Relaxed structures from a DFT study of interstitial C at the C core of the basal 30° Shockley partial in SiC (P63mc)

They can include metastable forms and reference structures, such as a clean host or a free molecule. Learned potentials proposed many of the starting structures, and made any amorphous part.

The defect in the dipole's cell (C449Si448, charge +2), relaxed in r2SCAN:
897
Lattice="19.1785 -20.1684 -0.681 18.2296 20.1684 0.7312 0 0 12.3107" pbc="T T T"
C 15.376 -0.329 0.026
C 19.052 -2.833 0.139
Si 15.481 -2.218 0.149
Si 20.818 -2.201 0.124
C 17.272 -17.956 0.205
Si 20.836 -17.331 0.217
C 15.556 -5.372 0.248
C 20.896 -5.353 0.237
Si 19.104 -4.729 0.216
C 13.724 -2.856 0.212
C 24.439 -2.797 0.187
Si 26.219 -2.156 0.214
C 15.555 -15.433 0.289
C 20.889 -15.442 0.266
Si 19.116 -14.808 0.269
C 19.142 -12.913 0.295
C 24.501 -12.924 0.332
Si 15.588 -12.286 0.323
Si 20.927 -12.29 0.301
C 15.592 -10.401 0.318
C 20.933 -10.398 0.308
Si 17.37 -9.771 0.3
Si 22.714 -9.764 0.333
C 12.032 -7.888 0.339
C 17.36 -7.877 0.277
C 22.706 -7.861 0.323
Si 15.581 -7.259 0.286
Si 20.918 -7.245 0.284
Si 13.777 -4.75 0.276
Si 24.474 -4.7 0.28
C 13.807 -12.902 0.361
C 10.258 -10.39 0.419
C 26.289 -10.402 0.4
Si 12.037 -9.773 0.365
Si 10.256 -7.279 0.393
Si 26.284 -7.216 0.4
C 10.252 -5.399 0.388
C 26.28 -5.301 0.363
Si 10.227 -2.323 0.387
C 10.23 -0.494 0.403
Si 28.071 -9.767 0.466
C 28.067 -7.854 0.487
Si 8.474 -4.798 0.494
Si 29.894 -4.704 0.546
C 31.671 -5.348 0.603
C 8.477 -2.927 0.556
C 29.935 -2.799 0.602
C 3.217 -2.847 0.681
Si 4.991 -2.225 0.67
Si 31.753 -2.195 0.692
C 5.071 -0.331 0.788
C 31.871 -0.297 0.837
Si 3.32 0.313 0.805
Si 8.633 0.279 0.789
Si 35.422 0.322 0.853
Si 30.148 0.359 0.898
C 3.427 2.202 0.906
C 30.208 2.246 1.025
Si 7.041 2.805 0.992
Si 33.745 2.848 0.967
C 7.087 4.695 1.032
Si 5.301 5.344 0.991
C 8.833 2.143 1.066
Si 28.494 2.97 1.146
Si 32.023 5.378 1.07
C 10.692 7.217 1.149
Si 7.112 7.863 1.063
C 28.488 4.819 1.164
Si 10.703 5.307 1.157
Si 26.709 5.423 1.243
C 26.71 7.296 1.231
Si 12.475 7.859 1.221
Si 28.489 7.906 1.169
C 12.465 9.758 1.227
Si 24.924 10.396 1.223
C 24.926 12.276 1.215
C 24.995 2.258 1.323
Si 12.536 2.799 1.346
C 12.503 4.691 1.268
C 23.183 4.754 1.323
Si 16.08 5.353 1.329
Si 21.402 5.375 1.343
C 16.053 7.248 1.29
C 21.384 7.264 1.311
Si 17.828 7.878 1.308
Si 23.153 7.896 1.285
C 17.817 9.766 1.298
C 23.149 9.774 1.266
Si 14.249 10.392 1.27
Si 19.595 10.398 1.297
C 14.252 12.293 1.289
C 19.601 12.291 1.305
Si 12.472 12.923 1.256
Si 17.825 12.914 1.316
Si 23.154 12.904 1.269
C 17.85 14.804 1.349
C 23.171 14.788 1.303
Si 16.079 15.438 1.347
Si 21.405 15.428 1.345
C 14.35 2.193 1.41
C 19.709 2.216 1.424
Si 17.921 2.839 1.419
Si 23.216 2.87 1.374
C 17.867 4.726 1.357
C 16.129 17.334 1.41
Si 17.919 17.964 1.433
C 18.056 -0.322 1.545
C 23.352 -0.297 1.531
Si 19.806 0.321 1.522
Si 25.07 0.37 1.456
C 18.001 19.859 1.523
C 12.726 -0.362 1.613
Si 14.485 0.301 1.553
C 19.939 -17.961 1.744
C 16.388 -2.846 1.694
C 21.732 -2.822 1.687
Si 18.148 -2.21 1.661
Si 23.502 -2.186 1.69
Si 18.173 -17.329 1.753
C 18.22 -15.44 1.803
Si 16.451 -14.804 1.828
Si 21.794 -14.815 1.815
C 21.82 -12.917 1.84
Si 18.255 -12.29 1.838
C 18.26 -10.402 1.839
Si 20.04 -9.769 1.842
C 14.699 -7.886 1.835
C 20.03 -7.872 1.824
Si 18.247 -7.254 1.809
C 12.908 -5.396 1.838
C 18.224 -5.364 1.766
C 23.582 -5.334 1.82
Si 16.44 -4.74 1.768
Si 21.781 -4.72 1.771
C 27.201 -2.73 1.826
Si 12.848 -2.247 1.756
C 16.473 -12.912 1.854
Si 12.926 -12.274 1.91
Si 23.608 -12.295 1.868
C 12.928 -10.398 1.898
C 23.611 -10.398 1.881
Si 14.706 -9.774 1.86
Si 25.394 -9.762 1.928
C 9.364 -7.896 1.944
C 25.387 -7.849 1.929
Si 12.922 -7.277 1.865
Si 23.597 -7.233 1.866
Si 11.134 -4.798 1.916
Si 27.188 -4.667 1.911
C 11.111 -2.912 1.916
Si 9.365 -9.775 1.965
Si 7.585 -7.29 2.014
Si 28.965 -7.226 2.042
C 7.59 -5.419 2.037
C 28.974 -5.317 2.055
Si 5.829 -4.764 2.11
Si 7.633 -2.275 2.121
Si 29.038 -2.176 2.136
Si 32.58 -4.723 2.165
C 5.861 -2.872 2.181
C 32.628 -2.824 2.231
Si 2.349 -2.21 2.236
C 7.713 -0.379 2.241
Si 34.43 -2.202 2.275
C 2.442 -0.316 2.335
Si 0.678 0.318 2.343
Si 5.978 0.292 2.336
C 29.228 -0.286 2.415
C 34.515 -0.306 2.376
Si 32.762 0.333 2.403
Si 27.61 0.549 2.493
C 6.119 2.177 2.495
C 32.847 2.22 2.5
Si 4.343 2.824 2.466
C 4.396 4.714 2.514
Si 31.101 2.868 2.567
C 31.127 4.752 2.614
Si 8.003 5.31 2.594
C 8.009 7.22 2.608
C 27.608 2.36 2.703
Si 9.793 2.74 2.667
C 9.797 4.649 2.665
Si 29.373 5.42 2.694
C 29.377 7.294 2.699
Si 9.794 7.849 2.678
C 9.788 9.755 2.696
Si 25.835 2.928 2.834
C 25.827 4.793 2.801
Si 13.398 5.333 2.809
Si 24.05 5.4 2.847
C 13.376 7.233 2.774
C 24.044 7.282 2.822
Si 15.155 7.868 2.818
Si 20.493 7.884 2.848
Si 25.817 7.904 2.776
C 15.143 9.761 2.814
C 20.485 9.769 2.833
C 25.816 9.777 2.755
Si 11.57 10.393 2.757
Si 16.925 10.395 2.835
Si 22.26 10.399 2.81
C 11.569 12.302 2.78
C 16.93 12.291 2.849
C 22.265 12.287 2.812
Si 15.151 12.915 2.838
Si 20.492 12.912 2.844
C 11.626 2.138 2.879
C 22.357 2.23 2.932
Si 15.248 2.829 2.939
C 15.194 4.716 2.869
C 20.528 4.736 2.893
Si 18.746 5.363 2.889
C 18.721 7.255 2.853
C 15.176 14.809 2.87
C 20.515 14.8 2.879
Si 18.747 15.435 2.897
C 26.046 -0.254 3.019
Si 22.444 0.337 3.048
C 17.045 2.207 2.967
Si 20.576 2.849 2.95
C 18.796 17.33 2.96
C 15.426 -0.335 3.089
C 20.702 -0.312 3.082
Si 17.166 0.313 3.066
C 19.05 -2.834 3.217
Si 15.504 -2.224 3.224
Si 20.814 -2.201 3.203
Si 11.852 0.255 3.152
C 17.272 -17.957 3.28
Si 20.847 -17.337 3.298
C 20.895 -15.447 3.345
Si 19.119 -14.811 3.348
C 15.567 -5.379 3.326
C 20.896 -5.354 3.315
Si 19.105 -4.73 3.294
C 13.754 -2.876 3.287
C 24.446 -2.79 3.264
Si 26.231 -2.139 3.296
C 15.555 -15.434 3.366
C 13.807 -12.903 3.439
C 19.144 -12.916 3.374
C 24.504 -12.93 3.41
Si 15.588 -12.288 3.4
Si 20.929 -12.293 3.379
C 15.594 -10.405 3.396
C 20.933 -10.401 3.386
Si 12.039 -9.779 3.443
Si 17.372 -9.774 3.378
Si 22.715 -9.766 3.411
C 12.036 -7.898 3.418
C 17.364 -7.881 3.355
C 22.705 -7.864 3.4
Si 15.586 -7.265 3.363
Si 20.918 -7.246 3.362
C 26.281 -5.302 3.441
Si 13.791 -4.767 3.353
Si 24.476 -4.696 3.358
C 10.257 -10.39 3.497
C 26.289 -10.406 3.477
Si 28.071 -9.769 3.543
Si 10.256 -7.303 3.472
Si 26.284 -7.216 3.478
C 10.253 -5.432 3.47
Si 10.247 -2.363 3.49
C 28.066 -7.855 3.563
Si 8.479 -4.825 3.563
Si 29.892 -4.701 3.628
C 8.49 -2.956 3.615
C 31.669 -5.347 3.68
C 29.929 -2.795 3.688
Si 4.996 -2.23 3.742
Si 8.607 0.25 3.736
C 3.219 -2.847 3.757
Si 31.745 -2.189 3.774
C 10.278 -0.523 3.868
C 5.129 -0.337 3.884
C 31.844 -0.292 3.925
Si 3.354 0.306 3.892
Si 35.423 0.322 3.925
Si 30.098 0.366 4.004
C 3.446 2.195 3.989
Si 33.745 2.848 4.044
C 8.829 2.105 4.133
C 30.201 2.246 4.106
Si 7.053 2.79 4.07
C 7.092 4.682 4.111
Si 5.307 5.336 4.069
Si 32.023 5.378 4.147
Si 7.114 7.856 4.141
Si 28.477 2.936 4.238
C 28.484 4.802 4.242
Si 10.699 5.287 4.236
C 10.69 7.204 4.228
Si 28.487 7.907 4.247
C 12.505 4.684 4.341
Si 26.71 5.419 4.322
C 26.709 7.295 4.309
Si 12.473 7.853 4.298
C 12.464 9.754 4.304
C 23.148 9.774 4.344
Si 14.248 10.39 4.347
Si 24.924 10.394 4.302
C 24.927 12.275 4.295
Si 12.471 12.923 4.334
Si 23.154 12.899 4.346
C 24.995 2.262 4.397
Si 12.547 2.794 4.412
C 17.867 4.726 4.435
C 23.182 4.754 4.401
Si 16.079 5.352 4.407
Si 21.402 5.374 4.421
C 16.053 7.247 4.367
C 21.383 7.264 4.389
Si 17.828 7.877 4.386
Si 23.152 7.896 4.363
C 17.817 9.765 4.375
Si 19.595 10.398 4.374
C 14.251 12.292 4.367
C 19.602 12.291 4.383
Si 17.825 12.914 4.393
C 17.851 14.804 4.426
C 23.168 14.782 4.378
Si 16.08 15.438 4.424
Si 21.405 15.427 4.422
Si 25.095 0.373 4.523
C 14.367 2.191 4.482
C 19.709 2.216 4.504
Si 17.921 2.838 4.498
Si 23.218 2.869 4.451
C 16.131 17.334 4.485
Si 17.921 17.963 4.508
C 12.876 -0.371 4.643
C 18.055 -0.32 4.633
C 23.358 -0.29 4.593
Si 14.566 0.299 4.612
Si 19.805 0.321 4.605
C 18.002 19.858 4.592
Si 18.151 -2.21 4.743
C 19.937 -17.962 4.818
Si 18.172 -17.329 4.829
C 18.225 -5.365 4.846
Si 16.443 -4.741 4.849
Si 21.782 -4.719 4.848
C 16.392 -2.845 4.778
C 21.732 -2.821 4.763
Si 12.893 -2.263 4.825
Si 23.501 -2.178 4.764
C 18.219 -15.441 4.88
Si 16.45 -14.805 4.905
Si 21.801 -14.821 4.894
C 16.472 -12.912 4.933
C 21.824 -12.921 4.918
Si 18.255 -12.291 4.916
Si 23.61 -12.299 4.945
C 18.261 -10.403 4.917
Si 14.709 -9.778 4.938
Si 20.04 -9.77 4.92
C 14.705 -7.893 4.913
C 20.03 -7.873 4.902
Si 12.931 -7.29 4.944
Si 18.248 -7.255 4.888
Si 23.597 -7.233 4.942
C 12.926 -5.416 4.917
C 23.581 -5.336 4.896
C 27.195 -2.733 4.904
Si 12.926 -12.275 4.987
C 12.929 -10.398 4.977
C 23.611 -10.4 4.958
Si 9.364 -9.778 5.046
Si 25.394 -9.762 5.004
C 9.362 -7.9 5.027
C 25.387 -7.849 5.006
Si 11.153 -4.848 4.989
Si 27.187 -4.664 4.989
C 11.155 -2.986 4.972
Si 7.585 -7.291 5.095
Si 28.965 -7.227 5.119
C 7.588 -5.413 5.118
C 28.973 -5.319 5.133
Si 5.817 -4.778 5.188
Si 32.582 -4.723 5.242
Si 7.603 -2.353 5.161
Si 29.02 -2.151 5.222
C 5.838 -2.89 5.257
C 32.633 -2.825 5.304
Si 2.347 -2.212 5.311
Si 34.432 -2.201 5.349
C 7.804 -0.477 5.263
C 10.296 -0.438 5.407
C 2.432 -0.317 5.4
C 34.522 -0.306 5.446
Si 0.672 0.317 5.413
C 29.155 -0.26 5.504
Si 6.051 0.267 5.469
Si 32.771 0.334 5.472
C 6.165 2.154 5.593
C 32.848 2.222 5.575
Si 4.364 2.809 5.552
Si 31.1 2.869 5.642
C 4.407 4.702 5.594
C 9.797 4.619 5.75
C 31.127 4.753 5.69
Si 8.008 5.298 5.675
C 8.012 7.213 5.687
C 27.59 2.372 5.78
Si 9.802 2.69 5.767
Si 29.374 5.423 5.764
C 13.376 7.232 5.85
C 29.377 7.297 5.774
Si 9.793 7.849 5.753
C 9.787 9.755 5.772
C 25.815 9.776 5.834
Si 11.569 10.393 5.834
Si 25.835 2.933 5.906
C 15.193 4.715 5.948
C 25.822 4.798 5.88
Si 13.398 5.332 5.886
Si 24.049 5.402 5.925
C 18.721 7.255 5.931
C 24.042 7.283 5.9
Si 15.155 7.868 5.895
Si 20.493 7.884 5.926
Si 25.816 7.903 5.854
C 15.143 9.76 5.891
C 20.485 9.769 5.911
Si 16.925 10.395 5.912
Si 22.26 10.399 5.889
C 11.568 12.301 5.858
C 16.93 12.291 5.926
C 22.266 12.287 5.891
Si 15.152 12.915 5.915
Si 20.492 12.912 5.922
C 15.177 14.808 5.947
C 9.073 -0.358 6.041
C 11.649 2.136 5.951
C 17.043 2.207 6.048
C 22.361 2.23 6.011
Si 15.247 2.829 6.018
Si 20.578 2.849 6.029
C 20.529 4.736 5.971
Si 18.746 5.362 5.968
C 20.514 14.8 5.956
Si 18.746 15.435 5.975
C 18.794 17.329 6.036
C 25.949 -0.285 6.061
Si 11.932 0.261 6.08
Si 22.454 0.336 6.12
Si 27.588 0.555 6.14
C 15.42 -0.331 6.19
C 20.708 -0.312 6.163
Si 17.163 0.314 6.161
C 19.052 -2.834 6.299
C 24.431 -2.801 6.342
Si 15.506 -2.22 6.31
Si 20.817 -2.201 6.282
C 17.271 -17.957 6.356
Si 20.84 -17.334 6.371
C 15.554 -15.434 6.443
C 20.892 -15.445 6.421
Si 19.117 -14.809 6.424
C 17.363 -7.88 6.433
Si 15.586 -7.264 6.442
Si 20.918 -7.246 6.439
C 15.567 -5.377 6.405
C 20.896 -5.354 6.394
Si 13.791 -4.762 6.436
Si 19.105 -4.73 6.374
Si 24.471 -4.7 6.436
C 13.754 -2.867 6.375
Si 26.206 -2.143 6.36
C 13.806 -12.903 6.517
C 19.143 -12.914 6.451
C 24.507 -12.933 6.488
Si 15.588 -12.288 6.479
Si 20.928 -12.291 6.455
C 15.593 -10.404 6.475
C 20.933 -10.4 6.463
Si 12.038 -9.777 6.523
Si 17.371 -9.773 6.456
Si 22.715 -9.765 6.488
C 12.033 -7.894 6.496
C 22.706 -7.862 6.478
C 10.243 -5.421 6.549
C 26.279 -5.3 6.519
Si 10.217 -2.459 6.475
C 10.257 -10.391 6.577
C 26.289 -10.404 6.553
Si 28.071 -9.768 6.619
C 28.066 -7.854 6.641
Si 10.251 -7.298 6.555
Si 26.284 -7.214 6.555
Si 8.462 -4.815 6.658
Si 29.895 -4.7 6.702
C 8.45 -2.921 6.709
C 31.672 -5.348 6.757
C 3.213 -2.849 6.836
C 29.938 -2.799 6.757
Si 4.985 -2.229 6.827
Si 31.753 -2.192 6.847
C 5.076 -0.336 6.94
C 31.878 -0.296 6.992
Si 3.324 0.309 6.952
Si 35.42 0.322 7.002
Si 30.146 0.348 7.06
C 3.434 2.198 7.062
Si 33.743 2.847 7.12
Si 5.313 5.33 7.149
C 30.203 2.244 7.18
Si 7.079 2.767 7.182
C 7.106 4.67 7.196
Si 32.021 5.378 7.224
Si 7.114 7.86 7.216
C 8.919 2.143 7.343
Si 28.484 2.975 7.298
C 28.491 4.828 7.319
Si 10.703 5.303 7.311
C 10.691 7.214 7.301
Si 28.488 7.905 7.326
C 12.503 4.692 7.417
Si 26.71 5.423 7.397
C 16.053 7.247 7.445
C 26.709 7.298 7.387
Si 12.474 7.857 7.374
Si 23.152 7.896 7.441
C 12.465 9.756 7.381
C 23.148 9.774 7.423
Si 14.249 10.392 7.425
Si 24.924 10.395 7.381
C 14.252 12.293 7.444
C 24.926 12.277 7.375
Si 12.472 12.923 7.411
Si 23.153 12.9 7.428
C 25 2.253 7.477
Si 12.544 2.805 7.501
Si 23.223 2.867 7.53
C 17.866 4.726 7.514
C 23.183 4.753 7.48
Si 16.079 5.352 7.485
Si 21.403 5.373 7.499
C 21.384 7.264 7.467
Si 17.828 7.877 7.463
C 17.817 9.766 7.453
Si 19.595 10.398 7.452
C 19.601 12.291 7.46
Si 17.825 12.914 7.47
C 17.85 14.805 7.504
C 23.167 14.783 7.462
Si 16.079 15.438 7.501
Si 21.402 15.426 7.501
Si 25.072 0.355 7.605
C 14.352 2.193 7.56
C 19.708 2.216 7.582
Si 17.92 2.839 7.577
C 16.129 17.335 7.563
Si 17.92 17.963 7.585
C 12.707 -0.354 7.714
C 18.056 -0.32 7.718
C 23.346 -0.298 7.688
Si 8.995 0.292 7.733
Si 14.482 0.301 7.685
Si 19.807 0.321 7.687
C 18.001 19.858 7.668
C 21.73 -2.823 7.844
Si 18.15 -2.209 7.825
Si 23.5 -2.184 7.845
C 19.934 -17.96 7.895
Si 18.169 -17.328 7.905
C 18.224 -5.364 7.924
Si 16.441 -4.738 7.929
Si 21.781 -4.72 7.927
C 16.39 -2.843 7.861
Si 12.847 -2.239 7.893
C 18.217 -15.439 7.957
Si 16.449 -14.803 7.983
Si 21.791 -14.81 7.97
C 16.472 -12.911 8.011
C 21.819 -12.914 7.995
Si 18.254 -12.289 7.993
Si 23.608 -12.295 8.021
C 18.26 -10.401 7.995
C 23.611 -10.398 8.034
Si 14.705 -9.773 8.016
Si 20.04 -9.769 7.997
C 14.698 -7.883 7.99
C 20.03 -7.872 7.98
Si 12.92 -7.274 8.022
Si 18.247 -7.253 7.966
Si 23.597 -7.233 8.021
C 12.906 -5.39 7.993
C 23.581 -5.335 7.976
C 11.102 -2.891 8.023
C 27.206 -2.72 7.976
Si 12.926 -12.273 8.066
C 12.928 -10.396 8.055
Si 9.364 -9.774 8.125
Si 25.394 -9.761 8.081
C 9.361 -7.895 8.107
C 25.387 -7.848 8.084
Si 11.131 -4.795 8.062
Si 27.19 -4.658 8.064
Si 7.583 -7.284 8.176
Si 28.966 -7.225 8.196
C 7.585 -5.407 8.203
C 28.975 -5.317 8.21
Si 5.821 -4.761 8.27
Si 32.581 -4.723 8.32
C 5.837 -2.871 8.341
Si 7.584 -2.24 8.319
Si 29.051 -2.163 8.296
C 32.631 -2.824 8.385
Si 2.344 -2.21 8.391
Si 34.431 -2.201 8.429
C 2.426 -0.315 8.479
C 34.521 -0.306 8.529
Si 0.668 0.318 8.491
Si 5.908 0.311 8.52
Si 27.638 0.551 8.512
C 7.571 -0.364 8.598
C 29.274 -0.292 8.602
Si 32.768 0.331 8.557
Si 4.333 2.835 8.625
C 6.105 2.189 8.664
C 32.848 2.22 8.654
Si 31.1 2.866 8.718
C 4.392 4.72 8.671
C 9.809 4.697 8.846
C 31.127 4.752 8.77
Si 8.007 5.323 8.756
Si 29.374 5.421 8.848
C 8.009 7.229 8.765
Si 9.795 7.855 8.831
C 9.788 9.759 8.849
C 27.622 2.369 8.864
Si 9.828 2.816 8.885
C 13.375 7.236 8.928
C 29.377 7.296 8.857
Si 25.817 7.904 8.932
C 25.816 9.777 8.912
Si 11.571 10.396 8.911
C 11.569 12.303 8.935
C 11.648 2.191 9.045
Si 25.854 2.924 8.983
C 15.191 4.715 9.024
C 20.529 4.736 9.049
C 25.829 4.792 8.956
Si 13.397 5.337 8.966
Si 18.746 5.362 9.045
Si 24.054 5.399 9.001
C 18.721 7.255 9.009
C 24.044 7.282 8.977
Si 15.155 7.869 8.973
Si 20.493 7.884 9.004
C 15.144 9.761 8.969
C 20.485 9.769 8.989
Si 16.925 10.395 8.99
Si 22.259 10.399 8.967
C 16.931 12.292 9.004
C 22.264 12.287 8.97
Si 15.152 12.916 8.993
Si 20.491 12.912 9
C 15.177 14.809 9.025
C 20.513 14.8 9.035
C 17.036 2.207 9.124
C 22.36 2.23 9.089
Si 15.241 2.827 9.097
Si 20.578 2.849 9.107
Si 18.745 15.435 9.053
C 18.792 17.33 9.114
C 10.106 -0.375 9.221
C 20.706 -0.312 9.246
C 26.062 -0.246 9.165
Si 11.807 0.305 9.236
Si 17.137 0.313 9.229
Si 22.452 0.337 9.206
C 15.374 -0.329 9.255
C 17.271 -17.956 9.435
C 13.724 -2.852 9.444
C 19.051 -2.833 9.378
C 24.45 -2.788 9.417
Si 15.482 -2.217 9.383
Si 20.816 -2.201 9.361
Si 26.235 -2.124 9.441
Si 20.831 -17.329 9.45
C 15.554 -15.433 9.521
C 20.887 -15.44 9.499
Si 19.114 -14.807 9.502
C 19.141 -12.912 9.529
Si 20.926 -12.289 9.534
C 20.933 -10.398 9.541
Si 17.37 -9.77 9.533
C 17.359 -7.877 9.51
Si 15.58 -7.258 9.519
Si 20.918 -7.245 9.518
C 15.557 -5.37 9.482
C 20.895 -5.353 9.472
Si 13.778 -4.747 9.512
Si 19.104 -4.729 9.452
Si 24.478 -4.693 9.512
C 13.807 -12.902 9.595
C 24.501 -12.922 9.566
Si 15.587 -12.285 9.556
C 15.592 -10.4 9.552
C 26.289 -10.4 9.632
Si 12.037 -9.771 9.6
Si 22.714 -9.764 9.565
C 12.031 -7.887 9.573
C 22.705 -7.862 9.556
Si 10.253 -7.28 9.629
Si 26.285 -7.214 9.632
C 10.246 -5.4 9.619
C 26.282 -5.299 9.595
Si 10.193 -2.245 9.55
C 10.257 -10.388 9.655
Si 28.071 -9.766 9.697
C 28.067 -7.853 9.718
Si 8.474 -4.782 9.73
C 31.672 -5.349 9.836
Si 29.894 -4.704 9.783
C 8.469 -2.905 9.788
C 29.937 -2.804 9.845
C 3.208 -2.848 9.917
Si 4.978 -2.219 9.908
Si 31.752 -2.19 9.931
C 5.038 -0.326 10.038
Si 3.301 0.316 10.047
C 31.867 -0.294 10.088
Si 8.592 0.278 10.126
Si 35.423 0.322 10.081
Si 30.123 0.357 10.14
C 3.42 2.205 10.14
Si 7.036 2.813 10.235
Si 33.744 2.849 10.197
Si 5.3 5.347 10.225
C 8.832 2.156 10.327
C 30.212 2.241 10.264
C 7.086 4.701 10.268
Si 32.023 5.378 10.301
Si 7.111 7.866 10.296
Si 28.49 2.936 10.376
C 28.488 4.803 10.402
Si 10.71 5.33 10.401
C 10.695 7.232 10.386
Si 28.488 7.908 10.404
C 12.507 4.706 10.504
Si 26.713 5.418 10.474
C 16.052 7.247 10.522
C 21.384 7.264 10.544
C 26.711 7.294 10.465
Si 12.478 7.864 10.454
Si 17.828 7.877 10.541
Si 23.153 7.896 10.518
C 12.467 9.761 10.46
C 17.817 9.766 10.53
C 23.149 9.774 10.5
Si 14.251 10.394 10.503
Si 19.595 10.398 10.53
Si 24.924 10.397 10.459
C 14.253 12.294 10.522
C 19.601 12.291 10.538
C 24.925 12.278 10.452
Si 12.473 12.923 10.488
Si 17.825 12.915 10.548
Si 23.153 12.904 10.505
C 23.167 14.788 10.539
C 14.354 2.199 10.644
C 25.004 2.265 10.552
Si 12.548 2.818 10.584
Si 23.222 2.87 10.605
C 17.865 4.725 10.591
C 23.184 4.754 10.556
Si 16.077 5.352 10.562
Si 21.404 5.374 10.575
C 17.85 14.804 10.582
Si 16.079 15.438 10.58
Si 21.402 15.428 10.58
C 16.13 17.334 10.641
Si 25.119 0.382 10.662
C 19.705 2.215 10.659
Si 17.916 2.837 10.654
Si 17.919 17.963 10.664
C 18.001 19.859 10.748
C 12.716 -0.34 10.81
C 18.039 -0.32 10.788
C 23.38 -0.29 10.757
Si 14.471 0.306 10.775
Si 19.797 0.321 10.761
C 16.378 -2.841 10.933
C 21.738 -2.819 10.919
Si 18.141 -2.209 10.899
Si 23.509 -2.179 10.918
C 19.93 -17.958 10.975
Si 18.167 -17.327 10.985
C 18.216 -15.438 11.036
Si 21.79 -14.811 11.048
Si 18.245 -7.252 11.043
C 18.22 -5.362 11.001
Si 16.435 -4.736 11.004
Si 21.784 -4.718 11.003
Si 12.83 -2.227 10.977
Si 16.449 -14.803 11.061
C 16.471 -12.911 11.088
C 21.819 -12.914 11.073
Si 12.926 -12.272 11.143
Si 18.253 -12.288 11.071
Si 23.606 -12.292 11.1
C 12.928 -10.394 11.132
C 18.26 -10.4 11.073
C 23.611 -10.395 11.113
Si 14.704 -9.77 11.093
Si 20.039 -9.768 11.075
C 14.694 -7.88 11.067
C 20.028 -7.871 11.057
Si 12.917 -7.266 11.099
Si 23.597 -7.232 11.098
C 12.898 -5.38 11.069
C 23.583 -5.334 11.051
Si 11.124 -4.763 11.131
Si 27.188 -4.665 11.142
C 11.083 -2.864 11.095
C 27.198 -2.731 11.059
Si 9.365 -9.77 11.2
Si 25.394 -9.759 11.16
C 9.363 -7.888 11.18
C 25.388 -7.847 11.161
Si 7.585 -7.279 11.249
Si 28.965 -7.227 11.275
C 7.59 -5.403 11.273
C 28.973 -5.321 11.289
Si 5.827 -4.756 11.344
Si 32.583 -4.724 11.397
C 5.853 -2.863 11.415
Si 7.624 -2.262 11.376
Si 29.025 -2.165 11.37
C 32.635 -2.827 11.463
Si 2.341 -2.209 11.471
Si 34.434 -2.202 11.507
C 7.708 -0.372 11.576
C 2.413 -0.314 11.567
C 29.171 -0.268 11.648
C 34.528 -0.306 11.608
Si 0.661 0.32 11.575
Si 5.959 0.3 11.582
Si 32.778 0.332 11.629
C 6.11 2.184 11.732
C 32.853 2.221 11.733
Si 4.332 2.83 11.7
C 4.391 4.719 11.747
Si 31.108 2.87 11.794
C 31.129 4.753 11.847
Si 8.003 5.322 11.828
C 8.01 7.229 11.842
C 27.597 2.36 11.94
Si 9.794 2.759 11.911
C 9.799 4.667 11.902
Si 29.376 5.422 11.919
C 29.378 7.296 11.932
Si 9.794 7.86 11.912
C 9.788 9.762 11.929
C 25.826 4.795 12.035
Si 13.4 5.339 12.047
C 13.377 7.238 12.009
Si 25.818 7.904 12.008
C 15.144 9.762 12.047
C 25.817 9.778 11.988
Si 11.571 10.396 11.99
Si 22.26 10.4 12.044
C 11.57 12.303 12.013
C 22.264 12.288 12.047
C 11.63 2.171 12.109
Si 25.832 2.933 12.064
C 15.193 4.716 12.105
C 20.529 4.736 12.126
Si 18.746 5.362 12.122
Si 24.05 5.402 12.079
C 18.721 7.255 12.086
C 24.044 7.283 12.055
Si 15.156 7.87 12.052
Si 20.493 7.885 12.081
C 20.485 9.769 12.066
Si 16.925 10.395 12.068
C 16.931 12.292 12.082
Si 15.152 12.916 12.071
Si 20.491 12.912 12.078
C 15.177 14.808 12.103
C 20.513 14.8 12.113
Si 18.745 15.435 12.131
Si 27.616 0.551 12.158
C 17.037 2.207 12.204
C 22.362 2.23 12.164
Si 15.242 2.828 12.177
Si 20.577 2.849 12.182
C 18.791 17.329 12.194
C 20.712 -0.312 12.313
C 25.991 -0.277 12.253
Si 11.821 0.292 12.331
Si 17.137 0.313 12.308
Si 22.459 0.338 12.273
